Relaxed surfaces of Zr3Te2 (I4/mmm)

Miller indices refer to the conventional cell with roughly a = 3.8 Å, c = 18.6 Å. A slab's termination, or an adsorbate's site, needn't be the most stable one. Unless it was free, the lattice is the bulk crystal's, which may come from another functional.

A (001) slab (2 Te and 3 Zr atoms), relaxed in RPBE:
5
Lattice="3.7448 0 0 0 3.7448 0 0 0 21.0937" pbc="T T F"
Te 0 0 7.452
Zr 1.872 1.872 8.764
Zr 0 0 10.547
Zr 1.872 1.872 12.33
Te 0 0 13.642

A (001) slab with H added as an adsorbate (1 H, 4 Te and 6 Zr atoms), relaxed in r2SCAN with the first 6 atoms held:
11
Lattice="3.7448 3.7448 0 -3.7448 3.7448 0 0 0 21.0376" pbc="T T F"
Te 0 0 6.221
Te 0 3.745 6.221
Zr -1.872 1.872 7.492
Zr 1.872 1.872 7.492
Zr 0 0 9.269
Zr 0 3.745 9.269
Zr -1.872 1.872 11.064
Zr 1.872 1.872 11.129
Te 0 0 12.317
Te 0 3.745 12.317
H -1.872 1.872 12.949

A (001) slab with H added as an adsorbate (1 H, 4 Te and 6 Zr atoms), relaxed in r2SCAN with the first 6 atoms held:
11
Lattice="3.7448 3.7448 0 -3.7448 3.7448 0 0 0 21.0376" pbc="T T F"
Te 0 0 6.221
Te 0 3.745 6.221
Zr -1.872 1.872 7.492
Zr 1.872 1.872 7.492
Zr 0 0 9.269
Zr 0 3.745 9.269
H 0 1.872 10.038
Zr -1.871 5.617 11.028
Zr 1.871 5.617 11.028
Te 0 3.763 12.36
Te 0 7.471 12.36

A (001) slab (4 Te and 6 Zr atoms), relaxed in r2SCAN with the first 6 atoms held:
10
Lattice="3.7448 3.7448 0 -3.7448 3.7448 0 0 0 21.0376" pbc="T T F"
Te 0 0 6.221
Te 0 3.745 6.221
Zr -1.872 1.872 7.492
Zr 1.872 1.872 7.492
Zr 0 0 9.269
Zr 0 3.745 9.269
Zr -1.872 1.872 11.055
Zr 1.872 1.872 11.052
Te 0 0 12.33
Te 0 3.745 12.33

A (001) slab with H added as an adsorbate (1 H, 8 Te and 12 Zr atoms), relaxed in RPBE with the first 12 atoms held:
21
Lattice="7.4896 0 0 0 7.4896 0 0 0 21.0937" pbc="T T F"
Te 0 0 6.202
Te 3.745 0 6.202
Te 0 3.745 6.202
Te 3.745 3.745 6.202
Zr 1.872 1.872 7.514
Zr 5.617 1.872 7.514
Zr 1.872 5.617 7.514
Zr 5.617 5.617 7.514
Zr 0 0 9.297
Zr 3.745 0 9.297
Zr 0 3.745 9.297
Zr 3.745 3.745 9.297
Zr 5.617 5.617 11.039
Zr 5.617 1.873 11.123
Zr 1.873 5.617 11.123
Zr 1.873 1.873 11.197
Te 3.766 3.766 12.392
Te 7.469 3.767 12.391
Te 3.767 7.469 12.391
Te 7.468 7.468 12.39
H 1.873 1.873 13.1

A (001) slab with H added as an adsorbate (1 H, 8 Te and 12 Zr atoms), relaxed in RPBE with the first 12 atoms held:
21
Lattice="7.4896 0 0 0 7.4896 0 0 0 21.0937" pbc="T T F"
Te 0 0 6.202
Te 3.745 0 6.202
Te 0 3.745 6.202
Te 3.745 3.745 6.202
Zr 1.872 1.872 7.514
Zr 5.617 1.872 7.514
Zr 1.872 5.617 7.514
Zr 5.617 5.617 7.514
Zr 0 0 9.297
Zr 3.745 0 9.297
Zr 0 3.745 9.297
Zr 3.745 3.745 9.297
H 0 1.872 10.085
Zr 1.873 5.617 11.049
Zr 5.617 5.617 11.049
Zr 1.877 1.872 11.089
Zr 5.612 1.872 11.089
Te 0 3.768 12.427
Te 3.745 3.756 12.391
Te 0 7.466 12.427
Te 3.745 7.478 12.391

A (001) slab with N added as an adsorbate (1 N, 8 Te and 12 Zr atoms), relaxed in RPBE with the first 12 atoms held:
21
Lattice="7.4896 0 0 0 7.4896 0 0 0 21.0937" pbc="T T F"
Te 0 0 6.202
Te 3.745 0 6.202
Te 0 3.745 6.202
Te 3.745 3.745 6.202
Zr 1.872 1.872 7.514
Zr 5.617 1.872 7.514
Zr 1.872 5.617 7.514
Zr 5.617 5.617 7.514
Zr 0 0 9.297
Zr 3.745 0 9.297
Zr 0 3.745 9.297
Zr 3.745 3.745 9.297
N 1.872 1.872 9.489
Zr 5.617 5.617 11.018
Zr 5.617 1.872 11.099
Zr 1.872 5.617 11.099
Zr 1.872 1.872 11.477
Te 3.794 3.794 12.451
Te 7.44 3.794 12.452
Te 3.794 7.44 12.451
Te 7.44 7.44 12.452

A (001) slab (8 Te and 12 Zr atoms), relaxed in RPBE with the first 12 atoms held:
20
Lattice="7.4896 0 0 0 7.4896 0 0 0 21.0937" pbc="T T F"
Te 0 0 6.202
Te 3.745 0 6.202
Te 0 3.745 6.202
Te 3.745 3.745 6.202
Zr 1.872 1.872 7.514
Zr 5.617 1.872 7.514
Zr 1.872 5.617 7.514
Zr 5.617 5.617 7.514
Zr 0 0 9.297
Zr 3.745 0 9.297
Zr 0 3.745 9.297
Zr 3.745 3.745 9.297
Zr 1.872 1.872 11.083
Zr 5.617 1.872 11.082
Zr 1.872 5.617 11.082
Zr 5.617 5.617 11.082
Te 0 0 12.391
Te 3.745 0 12.391
Te 0 3.745 12.391
Te 3.745 3.745 12.391

A (001) slab with H added as an adsorbate (1 H, 8 Te and 12 Zr atoms), relaxed in r2SCAN with the first 12 atoms held:
21
Lattice="7.4896 0 0 0 7.4896 0 0 0 21.0376" pbc="T T F"
Te 0 0 6.221
Te 3.745 0 6.221
Te 0 3.745 6.221
Te 3.745 3.745 6.221
Zr 1.872 1.872 7.492
Zr 5.617 1.872 7.492
Zr 1.872 5.617 7.492
Zr 5.617 5.617 7.492
Zr 0 0 9.269
Zr 3.745 0 9.269
Zr 0 3.745 9.269
Zr 3.745 3.745 9.269
Zr 5.617 5.617 11.011
Zr 5.617 1.872 11.094
Zr 1.872 5.617 11.094
Zr 1.873 1.873 11.165
Te 3.767 3.767 12.32
Te 7.468 3.767 12.32
Te 3.767 7.468 12.32
Te 7.468 7.468 12.32
H 1.873 1.873 13.047

A (001) slab with H added as an adsorbate (1 H, 8 Te and 12 Zr atoms), relaxed in r2SCAN with the first 12 atoms held:
21
Lattice="7.4896 0 0 0 7.4896 0 0 0 21.0376" pbc="T T F"
Te 0 0 6.221
Te 3.745 0 6.221
Te 0 3.745 6.221
Te 3.745 3.745 6.221
Zr 1.872 1.872 7.492
Zr 5.617 1.872 7.492
Zr 1.872 5.617 7.492
Zr 5.617 5.617 7.492
Zr 0 0 9.269
Zr 3.745 0 9.269
Zr 0 3.745 9.269
Zr 3.745 3.745 9.269
H 0 1.872 10.054
Zr 1.873 5.617 11.013
Zr 5.617 5.617 11.013
Zr 1.875 1.872 11.051
Zr 5.615 1.872 11.051
Te 3.745 3.754 12.314
Te 3.745 7.481 12.314
Te 0 3.77 12.353
Te 0 7.465 12.353

A (001) slab with N added as an adsorbate (1 N, 8 Te and 12 Zr atoms), relaxed in r2SCAN with the first 12 atoms held:
21
Lattice="7.4896 0 0 0 7.4896 0 0 0 21.0376" pbc="T T F"
Te 0 0 6.221
Te 3.745 0 6.221
Te 0 3.745 6.221
Te 3.745 3.745 6.221
Zr 1.872 1.872 7.492
Zr 5.617 1.872 7.492
Zr 1.872 5.617 7.492
Zr 5.617 5.617 7.492
Zr 0 0 9.269
Zr 3.745 0 9.269
Zr 0 3.745 9.269
Zr 3.745 3.745 9.269
N 1.872 5.617 9.453
Zr 5.617 1.872 10.992
Zr 1.872 1.872 11.057
Zr 5.617 5.617 11.057
Zr 1.872 5.617 11.429
Te 3.789 0.044 12.374
Te 7.446 0.044 12.374
Te 3.789 3.701 12.374
Te 7.446 3.701 12.374

A (001) slab (8 Te and 12 Zr atoms), relaxed in r2SCAN with the first 12 atoms held:
20
Lattice="7.4896 0 0 0 7.4896 0 0 0 21.0376" pbc="T T F"
Te 0 0 6.221
Te 3.745 0 6.221
Te 0 3.745 6.221
Te 3.745 3.745 6.221
Zr 1.872 1.872 7.492
Zr 5.617 1.872 7.492
Zr 1.872 5.617 7.492
Zr 5.617 5.617 7.492
Zr 0 0 9.269
Zr 3.745 0 9.269
Zr 0 3.745 9.269
Zr 3.745 3.745 9.269
Zr 1.872 1.872 11.053
Zr 5.617 1.872 11.053
Zr 1.872 5.617 11.052
Zr 5.617 5.617 11.053
Te 0 0 12.319
Te 3.745 0 12.319
Te 0 3.745 12.319
Te 3.745 3.745 12.319

A (001) slab with Cl added as an adsorbate (1 Cl, 8 Te and 12 Zr atoms), relaxed in r2SCAN with the first 12 atoms held:
21
Lattice="7.4896 0 0 0 7.4896 0 0 0 21.0376" pbc="T T F"
Te 0 0 6.221
Te 3.745 0 6.221
Te 0 3.745 6.221
Te 3.745 3.745 6.221
Zr 1.872 1.872 7.492
Zr 5.617 1.872 7.492
Zr 1.872 5.617 7.492
Zr 5.617 5.617 7.492
Zr 0 0 9.269
Zr 3.745 0 9.269
Zr 0 3.745 9.269
Zr 3.745 3.745 9.269
Zr 5.617 5.617 10.96
Zr 5.617 1.872 11.092
Zr 1.872 5.617 11.092
Zr 1.872 1.872 11.36
Te 3.812 3.812 12.304
Te 7.422 3.812 12.305
Te 3.812 7.423 12.304
Te 7.422 7.423 12.305
Cl 1.873 1.872 14.062

A (001) slab with S added as an adsorbate (1 S, 8 Te and 12 Zr atoms), relaxed in r2SCAN with the first 12 atoms held:
21
Lattice="7.4896 0 0 0 7.4896 0 0 0 21.0376" pbc="T T F"
Te 0 0 6.221
Te 3.745 0 6.221
Te 0 3.745 6.221
Te 3.745 3.745 6.221
Zr 1.872 1.872 7.492
Zr 5.617 1.872 7.492
Zr 1.872 5.617 7.492
Zr 5.617 5.617 7.492
Zr 0 0 9.269
Zr 3.745 0 9.269
Zr 0 3.745 9.269
Zr 3.745 3.745 9.269
Zr 1.872 5.617 10.887
Zr 1.872 1.872 11.105
Zr 5.617 5.617 11.105
Zr 5.617 1.872 11.307
Te 0.08 3.825 12.301
Te 3.664 3.825 12.301
Te 0.08 7.409 12.301
Te 3.664 7.409 12.301
S 5.617 1.872 13.735
